Relaxed surfaces of HfTi2Nb4 (R-3m)

Miller indices refer to the conventional cell with roughly a = 4.7 Å, c = 20.1 Å. A slab's termination, or an adsorbate's site, needn't be the most stable one. Unless it was free, the lattice is the bulk crystal's, which may come from another functional.

A (10-17) slab (5 Hf, 20 Nb and 10 Ti atoms, net moment 6 μB), relaxed in r2SCAN:
35
Lattice="4.6368 0 0 -2.3184 11.6354 0 0 0 24.7492" pbc="T T F"
Ti 0 2.032 7.639
Hf 2.318 7.01 7.552
Ti 2.318 0.375 7.711
Nb 0 8.707 7.721
Nb 2.318 3.706 7.8
Nb 0 5.264 7.804
Nb 2.318 10.191 7.892
Nb 0 0.384 9.875
Ti 0 3.601 9.914
Ti 2.318 5.318 9.913
Nb 2.318 1.994 9.964
Nb 0 6.982 9.968
Nb 2.318 8.544 10.099
Hf 0 10.313 10.053
Nb 2.318 3.702 12.226
Nb 0 5.256 12.332
Ti 2.318 6.901 12.333
Hf 0 1.934 12.375
Ti 0 8.603 12.416
Nb 2.318 10.248 12.417
Nb 2.318 0.167 12.524
Nb 0 6.96 14.65
Hf 2.318 5.191 14.696
Ti 0 0.268 14.835
Nb 2.318 1.874 14.785
Nb 2.318 8.522 14.781
Ti 0 10.186 14.836
Nb 0 3.484 14.874
Nb 2.318 0.162 16.949
Nb 0 5.313 16.858
Nb 2.318 10.24 16.945
Ti 2.318 3.494 17.038
Nb 2.318 6.797 17.028
Ti 0 1.837 17.11
Hf 0 8.494 17.197

A (11-20) slab (5 Hf, 20 Nb and 10 Ti atoms, net moment 10.5 μB), relaxed in r2SCAN:
35
Lattice="7.3998 0 0 -2.9055 7.4873 0 0 0 24.2737" pbc="T T F"
Hf 0 0 7.471
Ti 2.782 1.11 7.574
Nb 5.397 2.152 7.599
Nb 0.711 3.189 7.642
Nb 3.783 4.298 7.642
Nb -0.902 5.335 7.599
Ti 1.713 6.377 7.574
Nb 5.093 0.542 9.764
Nb 0.498 1.654 9.774
Ti 3.219 2.689 9.793
Ti 1.275 4.798 9.793
Nb 3.996 5.834 9.774
Nb -0.599 6.945 9.764
Hf -1.453 3.744 9.889
Hf 0 0 12.137
Ti 2.738 1.031 12.137
Nb 5.322 2.025 12.137
Nb 0.856 3.198 12.137
Nb 3.638 4.289 12.137
Nb -0.828 5.462 12.137
Ti 1.756 6.457 12.137
Hf -1.453 3.744 14.385
Nb 5.093 0.542 14.509
Nb 0.498 1.654 14.5
Ti 3.219 2.689 14.481
Ti 1.275 4.798 14.481
Nb 3.996 5.834 14.5
Nb -0.599 6.945 14.509
Nb 0.711 3.189 16.632
Nb 3.783 4.298 16.632
Ti 2.782 1.11 16.7
Nb 5.397 2.152 16.675
Nb -0.902 5.335 16.675
Ti 1.713 6.377 16.7
Hf 0 0 16.802

A (01-15) slab (4 Hf, 16 Nb and 8 Ti atoms, net moment 1.9 μB), relaxed in r2SCAN:
28
Lattice="4.6368 0 0 2.3184 9.6116 0 0 0 25.9216" pbc="T T F"
Nb 2.319 1.415 7.666
Ti 4.638 3.544 8.036
Nb 2.319 5.888 8.509
Hf 4.638 8.169 8.532
Nb 4.638 0.968 9.036
Ti 2.32 3.229 9.557
Nb 4.638 5.555 9.854
Nb 2.32 7.973 10.296
Ti 2.319 0.606 10.516
Nb 4.638 2.962 11.149
Hf 2.319 5.323 11.559
Nb 4.637 7.68 11.906
Ti 4.637 0.301 12.275
Nb 2.319 2.548 12.629
Nb 4.636 5.141 13.293
Ti 2.318 7.388 13.647
Nb 2.318 0.009 14.016
Hf 4.636 2.366 14.362
Nb 2.317 4.727 14.772
Ti 4.636 7.083 15.406
Nb 2.317 9.328 15.626
Nb 2.318 2.134 16.067
Ti 4.636 4.46 16.364
Nb 2.318 6.721 16.886
Nb 4.636 1.801 17.412
Hf 4.636 9.131 17.389
Ti 2.318 4.144 17.885
Nb 4.636 6.274 18.255

A (02-27) slab (7 Hf, 28 Nb and 14 Ti atoms, net moment 0.3 μB), relaxed in r2SCAN:
49
Lattice="4.6368 0 0 2.3184 16.678 0 0 0 25.1235" pbc="T T F"
Hf 4.637 14.576 7.629
Ti 2.318 2.507 7.729
Nb 4.637 4.969 7.669
Nb 2.318 7.506 7.736
Ti 4.637 9.799 7.717
Nb 4.637 0.242 7.817
Nb 2.318 12.229 7.803
Nb 4.637 2.623 9.221
Hf 2.318 5.007 9.186
Nb 4.637 7.42 9.163
Ti 2.318 9.781 9.246
Nb 4.637 12.125 9.175
Ti 2.318 0.255 9.316
Nb 2.318 14.624 9.259
Ti 2.318 7.41 10.783
Ti 4.637 0.279 10.858
Nb 2.318 2.593 10.854
Nb 4.637 5.142 10.863
Nb 4.637 9.797 10.882
Hf 2.318 12.188 10.904
Nb 4.637 14.585 10.901
Nb 2.318 5.077 12.549
Ti 4.637 7.462 12.529
Nb 2.318 9.67 12.457
Nb 2.318 0.321 12.575
Hf 4.637 2.699 12.562
Ti 2.318 14.613 12.595
Nb 4.637 12.406 12.666
Nb 2.318 7.491 14.222
Hf 4.637 9.888 14.219
Nb 2.318 12.279 14.241
Nb 4.637 0.256 14.26
Nb 2.318 2.805 14.269
Ti 4.637 5.118 14.265
Ti 4.637 14.666 14.34
Ti 2.318 5.143 15.808
Hf 2.318 0.391 15.937
Nb 4.637 2.775 15.903
Nb 4.637 7.452 15.865
Nb 2.318 9.951 15.949
Ti 4.637 12.294 15.878
Nb 2.318 14.656 15.96
Nb 4.637 5.155 17.307
Nb 4.637 9.847 17.32
Ti 2.318 2.891 17.395
Ti 2.318 12.277 17.407
Nb 4.637 14.57 17.387
Nb 4.637 0.429 17.455
Hf 2.318 7.5 17.495

A (1 0 -1 10) slab (12 Hf, 48 Nb and 24 Ti atoms, net moment 14.6 μB), relaxed in r2SCAN:
84
Lattice="9.2737 0 0 0 15.0586 0 0 0 26.0378" pbc="T T F"
Hf 0 0.033 7.761
Nb 2.269 13.417 8.095
Nb 7.005 13.417 8.095
Nb 0 11.878 8.194
Ti 2.269 10.129 8.351
Ti 7.004 10.129 8.351
Nb 4.637 11.718 8.377
Ti 0 8.437 8.607
Ti 4.637 8.497 8.6
Nb 0 5.099 9.133
Nb 4.637 5.153 9.143
Nb 2.324 6.638 9.09
Nb 6.95 6.638 9.09
Hf 2.334 3.444 9.288
Hf 6.939 3.444 9.288
Nb 4.637 1.775 9.802
Nb 0 1.817 9.883
Nb 2.268 0.228 9.978
Nb 7.005 0.228 9.978
Ti 4.637 13.69 10.052
Ti 0 13.634 10.176
Ti 2.31 12.032 10.353
Ti 6.963 12.032 10.353
Nb 0 10.406 10.599
Nb 2.304 8.786 10.745
Nb 6.97 8.786 10.745
Nb 4.637 10.405 10.664
Hf 0 7.089 11.14
Hf 4.637 7.129 11.145
Nb 2.323 5.374 11.548
Nb 6.95 5.374 11.548
Nb 0 3.81 11.722
Nb 4.637 3.804 11.714
Ti 2.357 2.154 11.938
Ti 6.917 2.154 11.938
Ti 4.637 0.464 12.22
Ti 0 0.487 12.29
Nb 2.317 13.948 12.573
Nb 6.957 13.948 12.573
Nb 0 12.425 12.679
Nb 4.637 12.387 12.697
Hf 2.286 10.708 13.019
Hf 6.988 10.708 13.019
Nb 4.637 9.03 13.341
Nb 0 8.992 13.358
Nb 2.317 7.469 13.465
Nb 6.957 7.469 13.465
Ti 0 5.872 13.748
Ti 4.637 5.894 13.818
Ti 2.357 4.204 14.1
Ti 6.917 4.204 14.1
Nb 0 2.548 14.316
Nb 4.637 2.554 14.324
Nb 2.323 0.984 14.49
Nb 6.95 0.984 14.49
Hf 0 14.328 14.898
Hf 4.637 14.288 14.893
Nb 2.304 12.63 15.293
Nb 6.97 12.63 15.293
Nb 0 11.011 15.439
Nb 4.637 11.012 15.374
Ti 2.31 9.385 15.685
Ti 6.963 9.385 15.685
Ti 0 7.782 15.862
Ti 4.637 7.727 15.986
Nb 2.268 6.13 16.059
Nb 7.005 6.13 16.059
Nb 0 4.541 16.154
Nb 4.637 4.583 16.235
Hf 2.334 2.915 16.75
Hf 6.939 2.915 16.75
Nb 4.637 1.205 16.895
Nb 0 1.26 16.905
Nb 2.324 14.779 16.947
Nb 6.95 14.779 16.947
Ti 4.637 12.919 17.438
Ti 0 12.98 17.431
Nb 4.637 9.699 17.661
Ti 2.269 11.288 17.687
Ti 7.004 11.288 17.687
Nb 0 9.539 17.844
Nb 2.269 8 17.943
Nb 7.005 8 17.943
Hf 0 6.325 18.277
